Relaxed surfaces of AgAu2 (Immm)

Miller indices refer to the conventional cell with roughly a = 2.9 Å, b = 4.2 Å, c = 8.9 Å. A slab's termination, or an adsorbate's site, needn't be the most stable one. Unless it was free, the lattice is the bulk crystal's, which may come from another functional.

A (110) slab (3 Ag and 6 Au atoms), relaxed in RPBE:
9
Lattice="5.1435 0 0 -2.5537 4.4648 0 0 0 19.2356" pbc="T T F"
Ag 2.566 4.424 7.127
Au 2.544 1.436 7.206
Au -0.017 2.921 7.206
Ag 0.842 1.452 9.618
Au 3.397 2.953 9.618
Au 0.877 4.415 9.618
Au 4.284 1.467 12.029
Au -0.853 4.447 12.029
Ag 1.708 2.945 12.109

A (110) slab with O added as an adsorbate (3 Ag, 6 Au and 1 O atoms), relaxed in RPBE with the first 6 atoms held:
10
Lattice="5.1435 0 0 -2.5537 4.4648 0 0 0 19.2356" pbc="T T F"
Ag 2.566 4.424 5.877
Au 2.544 1.436 5.956
Au -0.017 2.921 5.956
Ag 0.842 1.452 8.368
Au 3.397 2.953 8.368
Au 0.877 4.415 8.368
Au 1.957 0.229 10.753
Au -0.772 1.812 10.752
Ag 1.879 3.239 10.897
O 0.818 1.41 12.07

A (110) slab with S added as an adsorbate (3 Ag, 6 Au and 1 S atoms), relaxed in RPBE with the first 6 atoms held:
10
Lattice="5.1435 0 0 -2.5537 4.4648 0 0 0 19.2356" pbc="T T F"
Ag 2.566 4.424 5.877
Au 2.544 1.436 5.956
Au -0.017 2.921 5.956
Ag 0.842 1.452 8.368
Au 3.397 2.953 8.368
Au 0.877 4.415 8.368
Au 1.881 0.072 10.708
Au -0.871 1.669 10.708
Ag 1.728 2.978 11.026
S 0.227 0.392 12.398

A (013) slab (3 Ag and 6 Au atoms), relaxed in RPBE:
9
Lattice="2.9432 0 0 1.4716 7.762 0 0 0 19.2661" pbc="T T F"
Au 2.943 1.788 7.198
Au 1.472 4.351 7.195
Ag 2.943 6.953 7.193
Au 2.943 0.068 9.634
Ag 1.472 2.661 9.633
Au 2.943 5.255 9.632
Au 1.472 0.972 12.071
Au 2.943 3.535 12.068
Ag 1.472 6.132 12.073

A (013) slab with O added as an adsorbate (6 Ag, 12 Au and 1 O atoms), relaxed in RPBE with the first 12 atoms held:
19
Lattice="5.8863 0 0 1.4716 7.762 0 0 0 19.2661" pbc="T T F"
Au 2.943 1.788 5.948
Au 5.886 1.788 5.948
Au 1.472 4.351 5.945
Au 4.415 4.351 5.945
Ag 2.943 6.953 5.943
Ag 5.886 6.953 5.943
Au 2.943 0.068 8.384
Au 5.886 0.068 8.384
Ag 1.472 2.661 8.383
Ag 4.415 2.661 8.383
Au 2.943 5.255 8.382
Au 5.886 5.255 8.382
Au 4.432 0.966 10.715
Au 2.95 3.449 10.789
Au 5.895 3.472 10.795
Ag 1.416 5.994 10.846
Ag 4.46 5.982 10.83
Au 1.487 1.079 11.037
O 2.948 7.003 12.038

A (013) slab with O added as an adsorbate (6 Ag, 12 Au and 1 O atoms), relaxed in RPBE with the first 12 atoms held:
19
Lattice="5.8863 0 0 1.4716 7.762 0 0 0 19.2661" pbc="T T F"
Au 2.943 1.788 5.948
Au 5.886 1.788 5.948
Au 1.472 4.351 5.945
Au 4.415 4.351 5.945
Ag 2.943 6.953 5.943
Ag 5.886 6.953 5.943
Au 2.943 0.068 8.384
Au 5.886 0.068 8.384
Ag 1.472 2.661 8.383
Ag 4.415 2.661 8.383
Au 2.943 5.255 8.382
Au 5.886 5.255 8.382
Au 1.501 0.939 10.788
Au 4.398 0.951 10.781
Ag 4.425 6.143 10.78
Ag 1.464 6.279 10.836
Au 5.774 3.425 10.94
Au 3.059 3.463 10.909
O 1.472 4.379 11.955

A (013) slab with O added as an adsorbate (6 Ag, 12 Au and 1 O atoms), relaxed in RPBE with the first 12 atoms held:
19
Lattice="5.8863 0 0 1.4716 7.762 0 0 0 19.2661" pbc="T T F"
Au 2.943 1.788 5.948
Au 5.886 1.788 5.948
Au 1.472 4.351 5.945
Au 4.415 4.351 5.945
Ag 2.943 6.953 5.943
Ag 5.886 6.953 5.943
Au 2.943 0.068 8.384
Au 5.886 0.068 8.384
Ag 1.472 2.661 8.383
Ag 4.415 2.661 8.383
Au 2.943 5.255 8.382
Au 5.886 5.255 8.382
Au 2.954 3.513 10.742
Au 5.872 3.553 10.775
Ag 4.42 6.096 10.796
Ag 1.508 5.973 10.872
Au 4.311 1.032 10.966
Au 1.575 1.06 11.016
O 5.878 0.091 12.032

A (013) slab with S added as an adsorbate (6 Ag, 12 Au and 1 S atoms), relaxed in RPBE with the first 12 atoms held:
19
Lattice="5.8863 0 0 1.4716 7.762 0 0 0 19.2661" pbc="T T F"
Au 2.943 1.788 5.948
Au 5.886 1.788 5.948
Au 1.472 4.351 5.945
Au 4.415 4.351 5.945
Ag 2.943 6.953 5.943
Ag 5.886 6.953 5.943
Au 2.943 0.068 8.384
Au 5.886 0.068 8.384
Ag 1.472 2.661 8.383
Ag 4.415 2.661 8.383
Au 2.943 5.255 8.382
Au 5.886 5.255 8.382
Au 5.889 3.616 10.724
Au 1.365 0.889 10.824
Au 4.514 0.88 10.834
Au 2.949 3.698 10.812
Ag 1.464 6.111 10.839
Ag 4.426 6.143 10.817
S 2.937 1.827 12.37

A (013) slab with S added as an adsorbate (6 Ag, 12 Au and 1 S atoms), relaxed in RPBE with the first 12 atoms held:
19
Lattice="5.8863 0 0 1.4716 7.762 0 0 0 19.2661" pbc="T T F"
Au 2.943 1.788 5.948
Au 5.886 1.788 5.948
Au 1.472 4.351 5.945
Au 4.415 4.351 5.945
Ag 2.943 6.953 5.943
Ag 5.886 6.953 5.943
Au 2.943 0.068 8.384
Au 5.886 0.068 8.384
Ag 1.472 2.661 8.383
Ag 4.415 2.661 8.383
Au 2.943 5.255 8.382
Au 5.886 5.255 8.382
Au 2.956 3.49 10.758
Au 5.873 3.521 10.774
Ag 4.413 6.052 10.828
Au 1.546 0.983 10.926
Au 4.338 0.961 10.9
Ag 1.489 5.954 10.882
S 5.877 0.056 12.512

A (013) slab with S added as an adsorbate (6 Ag, 12 Au and 1 S atoms), relaxed in RPBE with the first 12 atoms held:
19
Lattice="5.8863 0 0 1.4716 7.762 0 0 0 19.2661" pbc="T T F"
Au 2.943 1.788 5.948
Au 5.886 1.788 5.948
Au 1.472 4.351 5.945
Au 4.415 4.351 5.945
Ag 2.943 6.953 5.943
Ag 5.886 6.953 5.943
Au 2.943 0.068 8.384
Au 5.886 0.068 8.384
Ag 1.472 2.661 8.383
Ag 4.415 2.661 8.383
Au 2.943 5.255 8.382
Au 5.886 5.255 8.382
Au 1.484 0.976 10.725
Au 2.946 3.49 10.777
Au 5.898 3.477 10.767
Ag 1.509 6.012 10.847
Ag 4.366 6.031 10.846
Au 4.429 1.095 11.07
S 5.883 6.995 12.541
